Relaxed structures: I4/mmm K2HgO2(001) on Fd-3m Ge(110)

3 cells of K2HgO2(001) on 2 of Ge(110), with [010] along [1-10]; the film is strained by +3.8% and −2.2% in the plane and −0.2% along its normal. The learned potential PET-MAD placed the film on the substrate, for up to three pairs of terminations. DFT then relaxed up to 6 Å on each side of the interface, with the rest of the substrate held and the rest of the film rigid, and the same atoms of each slab alone.

The interface (44 Ge, 4 H, 9 Hg, 18 K and 18 O atoms), relaxed in r2SCAN+rVV10:
93
Lattice="4.0008 0 0 0 11.316 0 0 0 57.6" pbc="T T F"
H 0.011 1.942 7.184
H 2.002 5.136 7.181
H 0.011 7.6 7.184
H 2.002 10.794 7.181
Ge 0.004 2.852 8.426
Ge 2.004 4.229 8.426
Ge 0.004 8.509 8.426
Ge 2.004 9.887 8.426
Ge 2.004 0.001 10.398
Ge 0.004 1.418 10.397
Ge 2.004 5.659 10.398
Ge 0.004 7.076 10.397
Ge 0.002 2.829 12.4
Ge 2.003 4.246 12.4
Ge 0.002 8.487 12.4
Ge 2.003 9.904 12.4
Ge 2 0 14.4
Ge 0 1.414 14.4
Ge 2 5.658 14.4
Ge 0 7.073 14.4
Ge 0 2.829 16.401
Ge 2 4.244 16.401
Ge 0 8.487 16.401
Ge 2 9.902 16.401
Ge 2 0 18.401
Ge 0 1.414 18.401
Ge 2 5.658 18.401
Ge 0 7.073 18.401
Ge 0 2.829 20.402
Ge 2 4.244 20.402
Ge 0 8.487 20.402
Ge 2 9.902 20.402
Ge 2 0 22.402
Ge 0 1.414 22.402
Ge 2 5.658 22.402
Ge 0 7.073 22.402
Ge 0.001 2.798 24.438
Ge 2.001 4.228 24.403
Ge 0.001 8.474 24.423
Ge 2.001 9.893 24.391
Ge 2.001 5.679 26.414
Ge 2.001 11.282 26.433
Ge 0.001 1.41 26.481
Ge 0 7.121 26.477
Ge 2.004 3.817 27.951
Ge 2.003 9.414 27.988
Ge 0.004 2.596 28.717
Ge 0.003 8.193 28.8
K 2.022 6.423 31.601
K 2.021 2.615 31.736
K 2.021 10.207 31.678
O 0.021 4.541 32.138
O 0.021 8.322 32.137
O 0.02 0.737 32.194
Hg 0.025 4.529 34.099
Hg 0.025 8.293 34.101
Hg 0.024 0.727 34.15
O 0.028 0.727 36.118
O 0.028 4.504 36.071
O 0.028 8.271 36.072
K 2.028 2.617 36.461
K 2.028 6.389 36.461
K 2.028 10.161 36.461
K 0.028 0.731 38.7
K 0.028 4.503 38.7
K 0.028 8.275 38.7
O 2.028 2.617 39.084
O 2.028 6.389 39.084
O 2.028 10.161 39.084
Hg 2.029 2.617 41.072
Hg 2.029 6.389 41.072
Hg 2.029 10.161 41.072
O 2.028 2.617 43.059
O 2.028 6.389 43.059
O 2.028 10.161 43.059
K 0.028 0.731 43.444
K 0.028 4.503 43.444
K 0.028 8.275 43.444
K 2.028 2.617 45.683
K 2.028 6.389 45.683
K 2.028 10.161 45.683
O 0.022 0.73 46.058
O 0.022 4.502 46.058
O 0.022 8.274 46.058
Hg 0.032 0.735 48.029
Hg 0.032 4.507 48.029
Hg 0.032 8.279 48.029
O 0.035 0.735 50.004
O 0.035 4.506 50.004
O 0.035 8.278 50.004
K 2.034 2.62 50.409
K 2.034 6.392 50.409
K 2.034 10.164 50.409

The strained slab of I4/mmm K2HgO2(001) alone (9 Hg, 18 K and 18 O atoms), relaxed in r2SCAN+rVV10:
45
Lattice="4.0008 0 0 0 11.316 0 0 0 32" pbc="T T F"
K 2.05 2.605 6.688
K 2.049 6.376 6.688
K 2.052 10.148 6.688
O 0.052 0.72 7.067
O 0.051 4.492 7.067
O 0.051 8.264 7.066
Hg 0.045 0.716 9.036
Hg 0.044 4.488 9.036
Hg 0.045 8.259 9.036
O 0.038 0.711 11.004
O 0.037 4.483 11.004
O 0.038 8.255 11.004
K 2.039 2.597 11.388
K 2.039 6.369 11.388
K 2.039 10.141 11.388
K 0.039 0.711 13.627
K 0.039 4.483 13.627
K 0.039 8.255 13.627
O 2.039 2.597 14.012
O 2.039 6.369 14.012
O 2.039 10.141 14.012
Hg 2.04 2.597 15.999
Hg 2.04 6.369 15.999
Hg 2.04 10.141 15.999
O 2.039 2.597 17.987
O 2.039 6.369 17.987
O 2.039 10.141 17.987
K 0.039 0.711 18.371
K 0.039 4.483 18.371
K 0.039 8.255 18.371
K 2.039 2.597 20.61
K 2.039 6.369 20.61
K 2.039 10.141 20.61
O 0.033 0.71 20.985
O 0.033 4.482 20.985
O 0.033 8.254 20.985
Hg 0.043 0.715 22.956
Hg 0.043 4.487 22.956
Hg 0.043 8.259 22.956
O 0.046 0.715 24.931
O 0.046 4.487 24.931
O 0.046 8.258 24.931
K 2.045 2.6 25.337
K 2.045 6.372 25.337
K 2.045 10.144 25.337
